Relaxed crystal structures

Na2Ga2GeS6 (Fdd2), relaxed in r2SCAN+rVV10:
{"group": "Fdd2", "cell": {"a": 12.592, "b": 22.459, "c": 7.21}, "sites": [["Na", "16b", 0.0819, 0.2038, 0], ["Ga", "16b", 0.1102, 0.1167, 0.5395], ["Ge", "8a", 0, 0, 0.2499], ["S", "16b", 0.0485, 0.4237, 0.5761], ["S", "16b", 0.0622, 0.3601, 0.0734], ["S", "16b", 0.1108, 0.2724, 0.6756]]}

CuCdGaS3 (Cc), relaxed in r2SCAN+rVV10:
{"group": "Cc", "cell": {"a": 6.633, "b": 11.735, "c": 6.583, "beta": 107.35}, "sites": [["Ga", "4a", 0, 0.0836, 0], ["Cd", "4a", -0.0127, 0.4066, -0.0052], ["Cu", "4a", -0.003, 0.7557, -0.0163], ["S", "4a", 0.3568, 0.0955, 0.0924], ["S", "4a", 0.3926, 0.417, 0.1288], ["S", "4a", 0.3541, 0.7309, 0.1237]]}
